Relaxed point defects in Mg4ZrN4 (P-1)

Each is one defect in a periodic cell, named by the atoms that it adds and removes. Nearby atoms may have rearranged, and its site needn't be the most stable one. Unless it was free, the lattice is the bulk crystal's, which may come from another functional.

One interstitial Si atom (Mg32N32SiZr8), relaxed in r2SCAN with the lattice free:
73
Lattice="9.0327 -5.4855 0.0709 6.2566 2.5728 -8.0682 19.2522 7.4038 -8.0439" pbc="T T T"
Mg 28.711 7.118 -15.397
N 24.972 8.658 -15.164
Zr 27.723 4.72 -13.751
Mg 25.7 7.202 -13.791
N 23.862 6.161 -13.742
N 24.5 2.928 -12.09
Mg 24.359 5.004 -12.107
Mg 18.801 7.049 -12.141
Mg 23.032 7.529 -12.147
N 20.866 7.878 -12.149
N 21.826 4.335 -12.02
Mg 19.778 4.543 -12.011
N 26.547 4.983 -11.864
Si 26.171 3.26 -11.707
N 23.893 6.318 -10.572
N 22.329 0.874 -10.473
Mg 20.599 -0.392 -10.361
N 19.038 5.953 -10.411
Zr 18.456 1.999 -10.333
Mg 17.155 4.987 -10.324
Zr 24.059 1.996 -10.213
Mg 22.514 4.81 -10.134
Zr 20.634 7.173 -10.141
N 12.345 3.656 -9.051
N 17.89 3.504 -9.017
N 19.508 0.834 -8.911
N 23.341 3.361 -8.87
N 16.033 6.193 -8.922
N 13.948 0.984 -8.85
Mg 15.891 2.11 -8.786
Mg 14.123 5.013 -8.781
Mg 21.422 1.934 -8.665
Mg 26.911 1.858 -8.69
Mg 10.45 2.273 -8.646
Mg 19.631 4.853 -8.561
N 21.536 5.982 -8.645
Mg 17.685 -0.334 -8.538
Mg 20.475 -0.53 -7.565
Mg 13.24 2.464 -7.528
Mg 16.949 4.752 -7.544
Mg 14.984 -0.424 -7.428
Mg 18.611 2.317 -7.425
N 15.094 3.601 -7.435
Mg 24.123 2.1 -7.299
Mg 7.698 2.625 -7.291
N 13.08 -1.619 -7.094
N 22.231 0.732 -7.128
N 16.753 0.935 -7.131
N 11.207 0.989 -7.068
N 20.509 3.322 -7.105
N 9.695 3.779 -7.141
Mg 14.093 4.781 -6.046
Zr 15.969 2.406 -5.899
Mg 17.587 -0.469 -5.759
Zr 10.801 2.524 -5.773
Zr 14.149 -2.773 -5.707
Mg 12.015 -0.427 -5.692
N 12.767 3.166 -5.581
N 15.932 -1.717 -5.516
N 10.214 -1.606 -5.541
N 13.196 -3.342 -3.968
Mg 11.156 -2.923 -3.993
Mg 15.2 -0.359 -3.963
Mg 9.419 -0.126 -4.013
N 13.112 -0.028 -4.01
N 7.363 0.491 -4.043
N 9.934 1.971 -4.004
Mg 7.861 2.467 -4.034
N 10.375 -1.527 -2.488
Zr 6.617 -0.44 -2.382
Mg 8.712 -2.775 -2.157
N 9.691 -4.214 -0.825
Mg 5.964 -2.835 -0.403
